Relaxed surfaces of ZnFe2O4 (Fd-3m)

Miller indices refer to the conventional cell with roughly a = 8.4 Å. A slab's termination, or an adsorbate's site, needn't be the most stable one. Unless it was free, the lattice is the bulk crystal's, which may come from another functional.

A (100) slab with H2O added as an adsorbate (16 Fe, 2 H, 33 O and 8 Zn atoms, net moment 0.3 μB), relaxed in RPBE with the first 29 atoms held:
59
Lattice="8.5746 0 0 0 8.5746 0 0 0 22.7888" pbc="T T F"
Zn 7.503 1.072 6.425
O 6.229 2.346 6.54
O 0.202 8.372 6.54
O 4.145 0.159 6.834
O 2.286 1.984 6.834
O 8.415 4.43 6.834
O 6.59 6.288 6.834
Fe 2.213 0.022 6.987
Fe 4.218 2.122 6.987
O 4.503 4.072 7.047
Fe 6.453 4.356 6.987
Fe 8.553 6.362 6.987
O 1.928 6.646 7.047
Zn 1.061 3.204 7.823
Zn 5.37 7.514 7.823
Fe 4.286 4.289 8.937
Fe 2.145 6.43 8.937
O 4.456 2.18 8.994
O 6.394 4.119 8.994
O 2.225 4.369 9.03
O 4.205 6.349 9.03
O 0.037 6.599 8.994
O 1.975 8.538 8.994
O 6.554 0.123 9.072
O 8.452 2.021 9.072
Fe 8.571 0.003 9.277
Fe 6.434 2.14 9.277
Zn 3.215 1.072 10.144
Zn 7.503 5.359 10.144
Fe 2.15 4.302 11.033
Fe 4.272 6.423 11.034
O 4.17 4.403 11.203
O 2.256 6.318 11.174
Fe 6.432 0 11.35
O 8.491 0.083 11.256
O 6.511 2.063 11.258
O 2.112 2.314 11.291
O 0.158 4.244 11.3
O 6.261 6.462 11.291
O 4.33 8.416 11.299
Fe 8.573 2.141 11.353
Zn 5.347 3.226 12.41
Zn 1.098 7.476 12.458
O 0.21 2.342 13.242
O 6.231 8.364 13.24
Fe 4.248 0.047 13.299
Fe 2.139 2.08 13.29
Fe 8.526 4.327 13.3
Fe 6.493 6.435 13.289
O 2.296 0.151 13.441
O 8.422 6.281 13.441
O 4.138 2.012 13.523
O 6.559 4.437 13.522
O 1.948 4.095 13.678
O 4.479 6.625 13.675
Zn 3.386 5.188 14.136
H 4.408 3.081 15.039
H 5.492 4.165 15.038
O 4.598 3.974 15.432

A (100) slab with NH3 added as an adsorbate (16 Fe, 3 H, 1 N, 32 O and 8 Zn atoms, net moment 0.3 μB), relaxed in RPBE with the first 29 atoms held:
60
Lattice="8.5746 0 0 0 8.5746 0 0 0 22.7888" pbc="T T F"
Zn 7.503 1.072 6.425
O 6.229 2.346 6.54
O 0.202 8.372 6.54
O 4.145 0.159 6.834
O 2.286 1.984 6.834
O 8.415 4.43 6.834
O 6.59 6.288 6.834
Fe 2.213 0.022 6.987
Fe 4.218 2.122 6.987
O 4.503 4.072 7.047
Fe 6.453 4.356 6.987
Fe 8.553 6.362 6.987
O 1.928 6.646 7.047
Zn 1.061 3.204 7.823
Zn 5.37 7.514 7.823
Fe 4.286 4.289 8.937
Fe 2.145 6.43 8.937
O 4.456 2.18 8.994
O 6.394 4.119 8.994
O 2.225 4.369 9.03
O 4.205 6.349 9.03
O 0.037 6.599 8.994
O 1.975 8.538 8.994
O 6.554 0.123 9.072
O 8.452 2.021 9.072
Fe 8.571 0.003 9.277
Fe 6.434 2.14 9.277
Zn 3.215 1.072 10.144
Zn 7.503 5.359 10.144
Fe 2.164 4.3 11.043
Fe 4.28 6.416 11.03
O 4.18 4.4 11.175
O 2.262 6.318 11.202
O 8.493 0.08 11.259
O 6.514 2.063 11.26
Fe 8.574 2.142 11.349
O 2.102 2.303 11.289
O 0.167 4.253 11.286
O 6.272 6.472 11.3
O 4.324 8.405 11.288
Fe 6.431 0.008 11.357
Zn 1.084 7.495 12.43
Zn 5.333 3.244 12.462
O 0.21 2.353 13.245
O 6.218 8.377 13.247
Fe 4.279 0.056 13.285
Fe 2.187 2.092 13.282
Fe 8.516 4.291 13.273
Fe 6.48 6.394 13.291
O 2.301 0.135 13.492
O 4.139 1.992 13.458
O 6.585 4.437 13.456
O 8.449 6.283 13.522
O 1.966 4.103 13.628
O 4.477 6.628 13.688
Zn 3.023 5.556 14.173
H 0.929 6.51 15.26
N 1.868 6.527 15.694
H 2.14 7.51 15.759
H 1.813 6.129 16.633

A (100) slab (16 Fe, 32 O and 8 Zn atoms, net moment 0.4 μB), relaxed in RPBE with the first 29 atoms held:
56
Lattice="8.5746 0 0 0 8.5746 0 0 0 22.7888" pbc="T T F"
Zn 7.503 1.072 6.425
O 6.229 2.346 6.54
O 0.202 8.372 6.54
O 4.145 0.159 6.834
O 2.286 1.984 6.834
O 8.415 4.43 6.834
O 6.59 6.288 6.834
Fe 2.213 0.022 6.987
Fe 4.218 2.122 6.987
O 4.503 4.072 7.047
Fe 6.453 4.356 6.987
Fe 8.553 6.362 6.987
O 1.928 6.646 7.047
Zn 1.061 3.204 7.823
Zn 5.37 7.514 7.823
Fe 4.286 4.289 8.937
Fe 2.145 6.43 8.937
O 4.456 2.18 8.994
O 6.394 4.119 8.994
O 2.225 4.369 9.03
O 4.205 6.349 9.03
O 0.037 6.599 8.994
O 1.975 8.538 8.994
O 6.554 0.123 9.072
O 8.452 2.021 9.072
Fe 8.571 0.003 9.277
Fe 6.434 2.14 9.277
Zn 3.215 1.072 10.144
Zn 7.503 5.359 10.144
Fe 2.145 4.29 11.012
Fe 4.282 6.428 11.015
O 4.163 4.409 11.22
O 2.266 6.306 11.224
O 8.491 0.081 11.261
O 6.513 2.06 11.26
O 2.105 2.311 11.298
O 0.168 4.251 11.296
O 6.263 6.469 11.298
O 4.322 8.405 11.295
Fe 6.432 0.002 11.354
Fe 8.572 2.141 11.351
Zn 5.348 3.222 12.467
Zn 1.08 7.491 12.469
O 0.211 2.362 13.242
O 6.208 8.361 13.245
Fe 4.264 0.068 13.305
Fe 2.164 2.074 13.305
Fe 8.504 4.306 13.306
Fe 6.498 6.405 13.303
O 2.302 0.141 13.458
O 4.127 1.998 13.458
O 6.574 4.442 13.458
O 8.431 6.268 13.458
O 4.485 6.63 13.743
O 1.937 4.081 13.759
Zn 3.21 5.357 13.865
